Relaxed structures from a DFT study of the aqueous cleavage of the In-P bond of In(OH)2(H2O)-PH2 (a cluster model of InP) by water; 1 further explicit water, hydrolysis

They can include metastable forms and fragments. Learned potentials proposed many of the starting structures.

The reactants' complex (10 H, 1 In, 5 O and 1 P atoms, singlet), relaxed in B3LYP-D4 in a continuum of water:
17
pbc="F F F"
O 0.45 -0.968 -1.036
In 0.113 -0.12 1.04
O -1.881 0.366 0.619
O 1.084 1.679 0.581
P 0.936 -1.73 2.77
O -2.134 -0.736 -1.786
O 2.047 1.069 -1.822
H -0.433 -0.94 -1.495
H -2.465 -0.008 1.295
H 1.771 1.863 1.24
H 1.683 1.672 -2.488
H -0.373 -2.196 3.075
H 0.931 -0.742 3.794
H -2.185 -0.279 -0.896
H -2.324 -0.049 -2.442
H 1.032 -0.313 -1.51
H 1.749 1.434 -0.937

The products' complex (10 H, 1 In, 5 O and 1 P atoms, singlet), relaxed in B3LYP-D4 in a continuum of water:
17
pbc="F F F"
O 1.617 1.027 -1.812
In -0.379 0.856 -1.291
O -1.417 -0.867 -1.677
O -1.372 2.61 -1.639
P -1.243 -2.088 1.79
O -0.016 0.875 0.907
O 2.637 0.958 0.67
H 1.876 0.291 -2.389
H -0.87 -1.629 -1.432
H -2.327 2.464 -1.547
H 3.061 1.801 0.89
H -0.846 -3.137 0.924
H -1.169 -2.845 2.986
H -2.636 -2.254 1.593
H 0.98 0.903 1.022
H 2.431 1.006 -0.305
H -0.325 0.029 1.31

An intermediate (10 H, 1 In, 5 O and 1 P atoms, singlet), relaxed in B3LYP-D4 in a continuum of water:
17
pbc="F F F"
O 1.219 -0.463 2.086
In 0.051 -0.397 0.376
O -1.492 -1.741 0.039
O -1.474 0.769 1.698
P 1.885 -1.736 -1.238
O 0.194 1.35 -0.771
O -1.861 2.807 -0.008
H 2.04 -0.946 1.909
H -1.17 -2.499 -0.47
H -1.77 1.573 1.191
H -2.276 0.25 1.873
H 1.595 -1.814 -2.616
H 2.155 -3.092 -0.962
H -1.551 3.67 0.306
H 0.313 1.131 -1.707
H -1.058 2.364 -0.417
H 3.199 -1.225 -1.288
